Relaxed structures from a DFT study of interstitial C near the interface of SiO2 on the polar faces of 4H-SiC

They can include metastable forms and reference structures, such as a clean host or a free molecule. Learned potentials proposed many of the starting structures, and made any amorphous part.

A periodic cell (C92H8O63Si120, charge +1, net moment 1 μB), relaxed in HSE06:
283
Lattice="11.0972 0 0 -0.4268 11.089 0 -0.8096 0.6209 25.9901" pbc="T T T"
C 4.052 4.623 0.496
C 4.922 1.621 0.642
C 3.158 7.608 0.615
C 7.952 1.032 0.728
C 0.959 5.287 0.719
C 6.152 6.843 0.688
C 8.261 9.014 0.696
C 2.305 10.546 0.749
C 10.835 0.098 0.759
C 1.875 2.37 0.752
C 10.003 3.037 0.792
C 7.022 3.874 0.778
C 9.173 6.05 0.803
C 0.162 8.271 0.787
C 5.295 9.802 0.772
Si 3.618 2.89 1.214
Si 2.742 5.837 1.159
Si 6.584 2.16 1.343
Si 5.727 5.114 1.284
Si 7.844 7.304 1.339
Si 4.872 8.063 1.302
Si 1.874 8.799 1.311
Si 7.025 10.312 1.257
Si 4.022 11.028 1.343
Si 1.442 0.648 1.359
Si 0.597 3.567 1.38
Si 8.727 4.303 1.389
Si -0.239 6.569 1.428
Si 9.967 9.484 1.365
Si 9.621 1.351 1.493
C 3.611 2.894 3.142
C 2.742 5.828 3.12
C 1.445 0.656 3.239
C 6.581 2.136 3.234
C 5.72 5.094 3.192
C 7.867 7.303 3.227
C 4.88 8.043 3.182
C 1.877 8.781 3.196
C 7.027 10.297 3.182
C 4.019 11.015 3.234
C 9.586 1.376 3.33
C 0.611 3.598 3.261
C 8.724 4.34 3.264
C -0.236 6.555 3.283
C 9.987 9.507 3.251
Si 6.17 0.413 3.837
Si 3.153 1.184 3.797
Si 5.298 3.372 3.833
Si 2.333 4.113 3.815
Si 7.428 5.58 3.848
Si 4.442 6.323 3.81
Si 1.482 7.051 3.832
Si 6.585 8.556 3.816
Si 3.586 9.248 3.781
Si 0.192 1.887 3.907
Si 8.283 2.619 3.887
Si 10.434 4.829 3.885
Si 9.572 7.79 3.878
Si 0.607 10.012 3.855
Si 8.718 10.738 3.889
C 3.577 9.207 5.649
C 3.139 1.183 5.695
C 5.302 3.367 5.743
C 2.344 4.11 5.739
C 7.436 5.585 5.744
C 4.453 6.329 5.724
C 1.478 7.047 5.731
C 6.588 8.553 5.725
C 6.145 0.389 5.753
C 0.177 1.897 5.783
C 8.271 2.616 5.773
C 10.432 4.834 5.766
C 9.579 7.798 5.765
C 0.615 10.021 5.758
C 8.717 10.748 5.773
Si 3.96 10.946 6.085
Si 4.888 8.054 6.346
Si 1.445 0.67 6.379
Si 9.56 1.392 6.381
Si 6.559 2.125 6.384
Si 3.614 2.874 6.386
Si 0.635 3.623 6.377
Si 8.719 4.349 6.367
Si 5.726 5.1 6.357
Si 2.761 5.835 6.375
Si -0.227 6.562 6.36
Si 7.863 7.316 6.356
Si 1.886 8.767 6.352
Si 10.006 9.522 6.389
Si 7.019 10.258 6.389
C 3.553 10.891 7.867
C 8.745 4.367 8.248
C 5.729 5.115 8.247
C -0.213 6.573 8.239
C 7.872 7.331 8.237
C 1.377 0.717 8.28
C 9.554 1.412 8.257
C 6.604 2.16 8.278
C 3.622 2.872 8.309
C 0.653 3.639 8.258
C 2.768 5.859 8.278
C 4.905 8.096 8.261
C 1.884 8.765 8.257
C 10.042 9.534 8.277
C 7.126 10.27 8.284
C 4.52 11.169 8.703
Si 7.023 3.891 8.848
Si 9.171 6.114 8.828
Si 7.886 0.934 8.939
Si 1.901 2.416 8.945
Si 10.048 3.117 8.855
Si 4.031 4.629 8.929
Si 1.06 5.356 8.914
Si 6.177 6.829 8.892
Si 3.204 7.587 8.926
Si 0.19 8.277 8.9
Si 8.362 9.029 8.908
Si 2.082 10.503 8.907
Si 10.377 11.286 8.915
Si 5.548 9.689 9.025
Si 4.969 1.86 9.138
C 10.064 3.106 10.716
C 7.001 3.868 10.7
C 9.177 6.134 10.676
C 7.883 0.94 10.85
C 1.921 2.431 10.847
C 4.046 4.634 10.837
C 1.064 5.358 10.821
C 6.179 6.842 10.79
C 3.211 7.59 10.826
C 0.21 8.308 10.787
C 8.319 9.054 10.803
C 2.336 10.553 10.767
C -0.666 11.289 10.804
C 5.357 9.774 10.887
C 4.905 1.735 10.996
Si 8.751 4.371 11.11
Si 1.476 0.701 11.418
Si 5.784 5.108 11.408
Si -0.244 6.575 11.405
Si 7.898 7.308 11.4
Si 1.912 8.816 11.42
Si 10.032 9.554 11.408
Si 9.598 1.444 11.477
Si 6.646 2.203 11.524
Si 0.611 3.641 11.471
Si 2.772 5.866 11.466
Si 4.918 8.056 11.503
Si 7.062 10.293 11.484
Si 4.043 11.025 11.477
Si 3.596 2.952 11.57
C 8.754 4.349 12.832
C 1.491 0.693 13.267
C 5.83 5.095 13.284
C -0.27 6.548 13.3
C 7.915 7.281 13.29
C 1.893 8.819 13.287
C 10.032 9.571 13.271
C 9.6 1.468 13.447
C 6.65 2.198 13.434
C 0.575 3.644 13.416
C 2.794 5.878 13.367
C 4.933 8.063 13.427
C 7.043 10.294 13.357
C 4.031 10.994 13.398
C 3.584 2.951 13.507
Si 7.655 5.45 13.808
Si 8.382 2.901 13.912
Si 10.21 4.812 13.857
Si 4.564 6.309 13.944
Si 1.433 7.094 13.899
Si 9.611 7.828 13.855
Si 0.632 10.062 13.89
Si 6.183 0.441 13.988
Si 3.173 1.161 13.977
Si 0.242 1.89 14.004
Si 5.363 3.435 13.998
Si 6.681 8.535 13.98
Si 3.567 9.23 14.045
Si 8.752 10.788 13.955
Si 2.246 4.222 14.069
C 8.745 4.434 15.151
H 1.271 7.181 15.344
O 9.556 7.952 15.482
O 0.677 10.227 15.529
O 6.044 0.436 15.596
O 2.964 1.023 15.6
O 5.529 3.654 15.62
O 4.796 6.174 15.567
O 7.012 8.566 15.603
O 8.76 10.517 15.578
O 0.448 1.673 15.656
O 1.966 4.518 15.67
O 3.323 8.95 15.653
Si 8.506 9.007 16.144
Si 1.537 0.551 16.231
H 8.732 4.482 16.235
Si 5.179 4.934 16.549
H 10.409 1.8 17.108
Si 2.384 5.155 17.112
O 2.431 6.768 17.092
Si 3.072 8.26 17.12
Si 6.217 0.752 17.161
O 7.454 1.773 17.314
O 3.861 4.583 17.407
O 6.254 5.301 17.685
O 8.76 8.944 17.708
O 4.889 1.472 17.755
O 4.531 8.197 17.792
O 1.218 11.503 17.828
O 6.067 10.411 17.874
O 10.017 1.561 17.954
O 2.077 9.114 18.063
O 1.492 4.601 18.337
Si 8.6 2.162 18.387
O 8.694 3.783 18.511
Si 5.57 9.075 18.648
O 8.933 6.478 18.713
Si 8.381 7.984 18.948
Si 1.467 10.326 18.946
O 6.771 8.077 19.049
Si 4.543 2.224 19.152
O 2.981 2.611 19.267
Si 5.866 5.047 19.281
O 5.467 3.494 19.427
Si 8.684 5.073 19.493
Si 1.875 3.711 19.652
O 0.056 10.018 19.654
O 8.163 1.457 19.775
H 4.818 5.943 19.76
O 4.844 9.561 19.989
O 0.524 3.002 20.189
O 7.215 5.23 20.154
O 2.495 10.664 20.17
O 4.944 1.168 20.296
O 9.04 8.587 20.276
O 9.784 4.849 20.644
Si 4.044 10.769 20.674
Si 10.083 9.688 20.817
O 2.431 4.653 20.876
Si 8.666 1.162 21.275
Si -0.52 3.593 21.29
O 9.24 10.977 21.31
O 9.532 2.458 21.731
O 1.043 6.691 21.754
O -0.243 9.014 22.073
O 7.345 0.93 22.204
Si 1.645 5.242 22.169
O 4.51 10.676 22.223
O 0.408 4.212 22.487
Si 0.184 7.627 22.753
Si 5.621 11.523 23.058
O 9.961 6.785 23.214
O 2.525 5.5 23.505
O 5.225 1.565 23.838
O 1.134 7.905 24.041
O 8.822 4.45 24.117
O 4.099 3.689 24.227
O 9.748 2.021 24.326
O 5.074 5.976 24.307
O 3.928 8.167 24.27
O 6.67 8.236 24.28
O 2.374 10.101 24.334
O 8.702 10.362 24.342
O 6.157 10.645 24.295
O -0.012 11.237 24.336
O 2.62 1.568 24.365
Si 9.581 5.866 24.476
Si 3.672 5.167 24.596
Si 4.07 2.192 24.742
Si 5.315 7.498 24.809
Si 2.431 8.546 24.754
Si 7.305 9.661 24.828
Si 1.49 11.308 24.894
Si 9.62 11.616 24.885
Si 8.787 3.11 25.054
O 7.438 2.132 25.347
O -0.111 5.654 25.301
O 8.54 6.745 25.363
H 0.981 3.006 25.648
H 6.244 4.483 25.674
H -0.684 8.841 25.683
H 4.458 10.441 25.669

A periodic cell (C92H8O63Si120, net moment 2 μB), relaxed in HSE06:
283
Lattice="11.0972 0 0 -0.4268 11.089 0 -0.8096 0.6209 25.9901" pbc="T T T"
C 4.046 4.636 0.491
C 4.918 1.63 0.635
C 3.152 7.619 0.616
C 7.944 1.043 0.729
C 1.868 2.38 0.745
C 0.953 5.296 0.72
C 6.145 6.854 0.69
C 8.254 9.025 0.699
C 2.298 10.556 0.743
C 10.825 0.107 0.755
C 9.997 3.047 0.792
C 7.016 3.885 0.779
C 9.166 6.06 0.804
C 0.155 8.282 0.787
C 5.289 9.812 0.769
Si 3.612 2.902 1.21
Si 2.736 5.848 1.164
Si 6.578 2.171 1.347
Si 5.721 5.125 1.29
Si 7.837 7.315 1.347
Si 4.865 8.075 1.311
Si 1.867 8.811 1.317
Si 7.016 10.322 1.266
Si 4.016 11.038 1.343
Si 1.433 0.657 1.355
Si 0.591 3.575 1.382
Si 8.72 4.314 1.393
Si -0.245 6.579 1.432
Si 9.96 9.494 1.372
Si 9.613 1.36 1.496
C 3.606 2.909 3.127
C 2.737 5.839 3.118
C 1.432 0.663 3.225
C 6.574 2.147 3.232
C 5.713 5.107 3.193
C 7.859 7.315 3.231
C 4.872 8.057 3.185
C 1.871 8.792 3.196
C 7.016 10.308 3.186
C 4.01 11.03 3.223
C 9.579 1.384 3.329
C 0.605 3.606 3.259
C 8.718 4.351 3.264
C -0.242 6.565 3.284
C 9.979 9.517 3.254
Si 6.156 0.426 3.847
Si 3.14 1.2 3.785
Si 5.291 3.383 3.835
Si 2.329 4.123 3.815
Si 4.435 6.338 3.819
Si 1.477 7.062 3.837
Si 6.575 8.568 3.828
Si 3.579 9.269 3.795
Si 0.187 1.894 3.909
Si 8.278 2.628 3.89
Si 10.429 4.837 3.888
Si 7.423 5.591 3.854
Si 9.565 7.799 3.885
Si 0.601 10.022 3.86
Si 8.707 10.747 3.898
C 3.116 1.213 5.651
C 5.299 3.38 5.739
C 2.34 4.122 5.734
C 7.432 5.594 5.747
C 4.448 6.347 5.73
C 1.474 7.055 5.73
C 6.579 8.564 5.732
C 3.571 9.24 5.654
C 6.134 0.409 5.754
C 0.171 1.901 5.781
C 8.272 2.627 5.769
C 10.431 4.84 5.765
C 9.573 7.803 5.768
C 0.609 10.027 5.759
C 8.705 10.753 5.779
Si 3.931 11.001 6.13
Si 1.449 0.677 6.379
Si 9.556 1.397 6.386
Si 6.561 2.139 6.388
Si 3.608 2.877 6.38
Si 0.634 3.625 6.377
Si 8.719 4.357 6.371
Si 5.72 5.111 6.361
Si 2.756 5.843 6.378
Si -0.23 6.567 6.365
Si 7.855 7.326 6.365
Si 4.873 8.082 6.363
Si 1.886 8.775 6.363
Si 10 9.529 6.396
Si 6.997 10.271 6.407
C 3.541 10.899 7.856
C 8.753 4.373 8.25
C 5.731 5.121 8.249
C -0.222 6.561 8.241
C 7.867 7.332 8.244
C 1.384 0.697 8.278
C 9.556 1.406 8.26
C 6.634 2.193 8.27
C 3.634 2.864 8.299
C 0.659 3.628 8.257
C 2.768 5.848 8.279
C 4.894 8.102 8.278
C 1.854 8.725 8.262
C 10.033 9.527 8.281
C 7.101 10.268 8.299
Si 7.033 3.899 8.845
Si 9.169 6.113 8.829
C 4.508 11.161 8.791
Si 7.879 0.933 8.935
Si 1.918 2.393 8.934
Si 10.052 3.111 8.852
Si 4.035 4.615 8.923
Si 1.061 5.346 8.91
Si 6.167 6.836 8.896
Si 3.196 7.579 8.927
Si 0.181 8.263 8.9
Si 8.347 9.035 8.911
Si 2.125 10.465 8.87
Si 10.387 11.278 8.91
Si 5.003 1.827 9.1
Si 5.502 9.71 9.075
C 10.07 3.098 10.714
C 7.011 3.864 10.7
C 9.182 6.126 10.679
C 1.932 2.417 10.841
C 4.052 4.624 10.834
C 1.069 5.348 10.82
C 6.186 6.829 10.797
C 3.219 7.578 10.832
C 0.213 8.295 10.791
C 8.329 9.045 10.81
C 2.342 10.531 10.757
C -0.659 11.279 10.803
C 7.888 0.928 10.852
C 5.388 9.737 10.941
C 4.92 1.734 10.987
Si 8.758 4.364 11.108
Si 1.491 0.681 11.404
Si 5.791 5.097 11.405
Si -0.238 6.565 11.403
Si 7.904 7.301 11.4
Si 1.92 8.809 11.413
Si 10.04 9.544 11.405
Si 4.06 11.011 11.44
Si 9.604 1.432 11.469
Si 6.65 2.195 11.515
Si 0.622 3.627 11.462
Si 2.779 5.856 11.461
Si 4.929 8.039 11.52
Si 7.073 10.278 11.498
Si 3.611 2.936 11.556
C 8.763 4.34 12.832
C 1.5 0.681 13.262
C 5.837 5.084 13.288
C -0.263 6.537 13.301
C 7.922 7.272 13.295
C 1.901 8.806 13.286
C 10.041 9.562 13.273
C 9.609 1.458 13.445
C 6.66 2.188 13.434
C 0.584 3.633 13.413
C 2.801 5.865 13.367
C 4.939 8.046 13.447
C 7.058 10.287 13.374
C 4.039 10.985 13.39
C 3.593 2.939 13.502
Si 7.662 5.44 13.806
Si 8.39 2.89 13.906
Si 10.219 4.801 13.854
Si 4.57 6.295 13.947
Si 1.442 7.083 13.894
Si 9.62 7.818 13.854
Si 0.642 10.051 13.884
Si 6.187 0.431 13.981
Si 3.184 1.148 13.966
Si 0.252 1.879 13.994
Si 5.37 3.42 13.991
Si 6.689 8.527 13.986
Si 3.575 9.224 14.039
Si 8.764 10.781 13.959
Si 2.257 4.208 14.06
C 8.755 4.422 15.149
H 1.28 7.167 15.341
O 9.569 7.943 15.484
O 0.688 10.215 15.527
O 6.046 0.43 15.595
O 2.973 1.018 15.595
O 5.531 3.633 15.62
O 4.794 6.154 15.574
O 7.025 8.559 15.614
O 8.78 10.512 15.587
O 0.453 1.661 15.653
O 1.98 4.503 15.669
O 3.326 8.947 15.655
Si 8.522 9.001 16.142
Si 1.547 0.542 16.22
H 8.742 4.47 16.233
Si 5.183 4.912 16.546
H 10.408 1.774 17.085
Si 2.394 5.143 17.105
O 2.443 6.756 17.098
Si 3.077 8.252 17.113
Si 6.217 0.751 17.153
O 7.455 1.772 17.314
O 3.869 4.567 17.417
O 6.259 5.281 17.684
O 8.774 8.94 17.709
O 4.892 1.473 17.754
O 4.534 8.194 17.794
O 1.227 11.493 17.821
O 10.022 1.561 17.943
O 6.067 10.414 17.879
O 2.079 9.098 18.066
O 1.497 4.594 18.333
Si 8.606 2.157 18.378
O 8.699 3.778 18.514
Si 5.574 9.073 18.644
O 8.936 6.473 18.714
Si 8.387 7.982 18.944
Si 1.472 10.318 18.938
O 6.778 8.077 19.046
Si 4.544 2.219 19.152
O 2.982 2.605 19.276
Si 5.868 5.039 19.277
O 5.468 3.487 19.441
Si 8.685 5.069 19.492
Si 1.877 3.709 19.65
O 0.061 10.016 19.652
O 8.172 1.453 19.769
H 4.822 5.939 19.753
O 4.852 9.553 19.992
O 0.525 3.001 20.187
O 7.216 5.225 20.153
O 2.5 10.654 20.164
O 4.946 1.159 20.292
O 9.045 8.582 20.275
O 9.783 4.846 20.646
Si 4.047 10.76 20.672
Si 10.087 9.685 20.815
O 2.429 4.655 20.874
Si 8.668 1.158 21.27
Si -0.518 3.591 21.289
O 9.241 10.973 21.305
O 9.534 2.454 21.727
O 1.035 6.689 21.752
O -0.241 9.013 22.071
O 7.343 0.93 22.194
Si 1.644 5.243 22.169
O 4.511 10.673 22.222
O 0.41 4.208 22.486
Si 0.182 7.627 22.756
Si 5.617 11.529 23.056
O 9.956 6.789 23.213
O 2.524 5.505 23.5
O 5.218 1.577 23.821
O 1.134 7.905 24.04
O 8.816 4.457 24.115
O 4.096 3.699 24.221
O 9.735 2.029 24.323
O 5.069 5.989 24.302
O 3.922 8.178 24.27
O 6.66 8.25 24.28
O 2.358 10.107 24.326
O 8.696 10.369 24.339
O 6.155 10.66 24.295
O -0.019 11.254 24.33
O 2.62 1.573 24.356
Si 9.572 5.874 24.481
Si 3.67 5.176 24.599
Si 4.068 2.201 24.74
Si 5.307 7.509 24.815
Si 2.425 8.555 24.759
Si 7.298 9.673 24.834
Si 1.483 11.318 24.893
Si 9.611 11.625 24.886
Si 8.779 3.119 25.058
O 7.427 2.143 25.346
O -0.118 5.667 25.3
O 8.528 6.753 25.362
H 0.971 3.018 25.641
H 6.238 4.496 25.675
H -0.693 8.852 25.684
H 4.456 10.446 25.667

A periodic cell (C92H8O63Si120, charge -1, net moment 1 μB), relaxed in HSE06:
283
Lattice="11.0972 0 0 -0.4268 11.089 0 -0.8096 0.6209 25.9901" pbc="T T T"
C 4.069 4.622 0.496
C 4.942 1.624 0.647
C 3.175 7.614 0.621
C 7.976 1.036 0.719
C 0.978 5.286 0.71
C 6.165 6.851 0.69
C 8.283 9.018 0.692
C 10.86 0.101 0.766
C 1.895 2.369 0.76
C 10.027 3.038 0.789
C 7.048 3.873 0.761
C 9.196 6.052 0.792
C 0.192 8.279 0.803
C 5.313 9.808 0.772
C 2.326 10.55 0.761
Si 3.635 2.887 1.235
Si 2.756 5.838 1.16
Si 6.609 2.162 1.346
Si 5.753 5.111 1.275
Si 7.869 7.304 1.332
Si 4.885 8.076 1.323
Si 1.904 8.808 1.346
Si 7.044 10.32 1.257
Si 1.467 0.651 1.385
Si 0.617 3.568 1.389
Si 8.749 4.305 1.387
Si -0.215 6.57 1.43
Si 9.989 9.489 1.377
Si 4.043 11.032 1.363
Si 9.642 1.353 1.5
C 2.752 5.828 3.096
C 6.606 2.134 3.226
C 3.627 2.887 3.156
C 5.747 5.085 3.163
C 7.899 7.298 3.203
C 4.891 8.057 3.201
C 1.914 8.796 3.229
C 7.047 10.31 3.163
C 4.042 11.025 3.238
C 1.475 0.659 3.258
C 9.611 1.377 3.331
C 0.628 3.598 3.262
C 8.748 4.342 3.255
C -0.206 6.558 3.279
C 10.007 9.512 3.253
Si 5.32 3.366 3.831
Si 2.35 4.118 3.821
Si 7.45 5.58 3.839
Si 4.457 6.302 3.772
Si 1.511 7.061 3.845
Si 6.628 8.563 3.785
Si 6.18 0.413 3.855
Si 3.19 1.17 3.858
Si 0.218 1.886 3.924
Si 8.306 2.62 3.889
Si 10.456 4.834 3.891
Si 9.6 7.792 3.877
Si 3.615 9.296 3.864
Si 0.624 10.019 3.882
Si 8.73 10.74 3.898
C 4.464 6.279 5.638
C 6.65 8.556 5.65
C 6.173 0.399 5.743
C 5.321 3.349 5.722
C 2.35 4.128 5.73
C 7.456 5.58 5.728
C 1.51 7.069 5.736
C 9.614 7.798 5.75
C 3.183 1.168 5.754
C 0.203 1.893 5.794
C 8.301 2.62 5.766
C 10.453 4.844 5.765
C 3.625 9.285 5.767
C 0.624 10.028 5.769
C 8.719 10.746 5.776
Si 4.947 8.001 6.203
Si 5.742 5.072 6.335
Si 7.9 7.314 6.338
Si 1.482 0.666 6.41
Si 9.58 1.385 6.388
Si 6.59 2.114 6.377
Si 3.616 2.893 6.386
Si 0.649 3.626 6.383
Si 8.738 4.349 6.372
Si 2.787 5.854 6.379
Si -0.194 6.573 6.37
Si 1.907 8.793 6.394
Si 10.008 9.527 6.399
Si 7.003 10.251 6.394
Si 4.04 11.026 6.396
C 5.231 7.714 7.931
C 8.751 4.339 8.246
C 5.768 4.987 8.209
C -0.172 6.577 8.245
C 7.982 7.297 8.205
C 1.463 0.686 8.297
C 9.571 1.386 8.256
C 6.588 2.085 8.259
C 3.599 2.934 8.282
C 0.651 3.635 8.256
C 2.786 5.891 8.282
C 1.805 8.841 8.267
C 9.963 9.547 8.28
C 6.967 10.255 8.29
C 3.985 11.128 8.275
Si 7.019 3.793 8.836
Si 9.227 6.091 8.825
Si 6.353 6.644 8.816
Si 7.875 0.893 8.924
Si 4.859 1.714 8.947
Si 1.908 2.414 8.93
Si 10.049 3.099 8.852
Si 4.048 4.644 8.925
Si 1.079 5.348 8.919
Si 0.139 8.322 8.908
Si 8.261 9.031 8.912
Si 2.313 10.542 8.93
Si -0.676 11.268 8.914
Si 2.967 7.623 9.048
C 4.592 8.361 9.03
Si 5.244 10.017 9.058
C 10.05 3.097 10.711
C 6.984 3.839 10.683
C 9.17 6.121 10.669
C 6.215 6.78 10.704
C 7.883 0.935 10.834
C 1.9 2.421 10.836
C 4.027 4.641 10.833
C 1.04 5.338 10.827
C 0.152 8.314 10.799
C 8.264 9.056 10.807
C 2.318 10.534 10.825
C -0.679 11.282 10.805
C 4.859 1.693 10.877
C 3.033 7.548 10.919
C 5.32 9.948 10.929
Si 4.863 8.095 10.974
Si 8.729 4.359 11.092
Si 1.461 0.687 11.422
Si 5.772 5.102 11.386
Si -0.264 6.568 11.402
Si 7.871 7.298 11.386
Si 9.981 9.554 11.407
Si 9.581 1.437 11.462
Si 6.598 2.171 11.456
Si 3.589 2.934 11.51
Si 0.593 3.628 11.465
Si 2.731 5.844 11.511
Si 1.841 8.821 11.479
Si 7.019 10.313 11.499
Si 3.997 11.053 11.544
C 8.731 4.348 12.815
C 1.459 0.696 13.284
C 5.809 5.098 13.266
C -0.296 6.544 13.3
C 7.886 7.28 13.28
C 1.847 8.822 13.34
C 9.998 9.576 13.276
C 9.571 1.467 13.44
C 6.609 2.19 13.386
C 0.553 3.64 13.42
C 2.769 5.863 13.398
C 4.908 8.078 13.431
C 7.021 10.302 13.371
C 3.992 11.013 13.448
C 3.567 2.942 13.473
Si 10.181 4.807 13.845
Si 7.625 5.452 13.783
Si 9.578 7.825 13.842
Si 8.342 2.896 13.874
Si 4.556 6.351 13.913
Si 1.407 7.085 13.915
Si 0.597 10.065 13.912
Si 6.156 0.443 13.979
Si 3.143 1.171 13.988
Si 0.207 1.893 14.003
Si 5.337 3.435 13.957
Si 6.616 8.531 13.958
Si 3.567 9.208 14.034
Si 8.718 10.79 13.954
Si 2.235 4.211 14.063
C 8.706 4.421 15.129
H 1.227 7.138 15.362
O 9.54 7.951 15.476
O 6.057 0.469 15.599
O 2.919 1.076 15.62
O 5.504 3.625 15.594
O 4.777 6.149 15.554
O 6.999 8.569 15.597
O 0.635 10.246 15.556
O 8.747 10.528 15.586
O 0.396 1.683 15.67
O 1.97 4.476 15.685
O 3.283 8.973 15.67
Si 8.486 9.009 16.122
Si 1.502 0.572 16.234
H 8.688 4.464 16.214
Si 5.171 4.911 16.513
H 10.376 1.768 17.071
Si 2.395 5.144 17.101
O 2.436 6.757 17.106
Si 3.058 8.261 17.109
Si 6.207 0.768 17.155
O 7.434 1.797 17.344
O 3.871 4.571 17.418
O 6.258 5.265 17.657
O 8.753 8.951 17.694
O 4.875 1.48 17.76
O 4.515 8.205 17.8
O 1.208 11.508 17.837
O 10.009 1.572 17.944
O 6.054 10.429 17.882
O 2.063 9.098 18.084
O 1.501 4.606 18.342
Si 8.6 2.172 18.389
O 8.705 3.792 18.53
Si 5.561 9.084 18.637
O 8.933 6.492 18.724
Si 8.375 8.002 18.933
Si 1.465 10.328 18.94
O 6.766 8.087 19.043
Si 4.535 2.229 19.154
Si 5.855 5.047 19.246
O 2.971 2.606 19.288
O 5.454 3.499 19.447
Si 8.673 5.088 19.497
Si 1.874 3.719 19.653
H 4.812 5.955 19.712
O 0.057 10.028 19.665
O 8.178 1.467 19.785
O 4.851 9.564 19.995
O 7.196 5.242 20.137
O 0.513 3.026 20.192
O 2.497 10.667 20.169
O 4.943 1.173 20.298
O 9.028 8.608 20.268
O 9.761 4.867 20.665
Si 4.046 10.772 20.672
Si 10.08 9.694 20.818
O 2.436 4.654 20.883
Si 8.674 1.171 21.283
Si -0.527 3.613 21.296
O 9.247 10.986 21.324
O 9.536 2.47 21.742
O 1.062 6.701 21.757
O -0.247 9.011 22.07
O 7.348 0.941 22.205
Si 1.656 5.248 22.175
O 4.514 10.683 22.223
O 0.408 4.229 22.49
Si 0.198 7.633 22.756
Si 5.626 11.526 23.061
O 9.98 6.781 23.208
O 2.536 5.498 23.509
O 5.233 1.565 23.846
O 1.149 7.919 24.04
O 8.846 4.445 24.108
O 4.114 3.69 24.222
O 9.779 2.022 24.329
O 5.08 5.985 24.306
O 3.938 8.174 24.268
O 6.681 8.24 24.282
O 2.39 10.11 24.339
O 8.719 10.372 24.341
O 6.174 10.643 24.285
O 0.009 11.233 24.342
O 2.633 1.572 24.372
Si 9.603 5.861 24.473
Si 3.684 5.165 24.606
Si 4.083 2.197 24.757
Si 5.322 7.506 24.818
Si 2.446 8.556 24.767
Si 7.323 9.666 24.832
Si 1.507 11.312 24.913
Si 9.643 11.618 24.898
Si 8.815 3.11 25.057
O 7.465 2.133 25.336
O -0.089 5.65 25.291
O 8.563 6.744 25.351
H 1.001 3 25.657
H 6.278 4.473 25.658
H -0.636 8.858 25.699
H 4.465 10.444 25.67
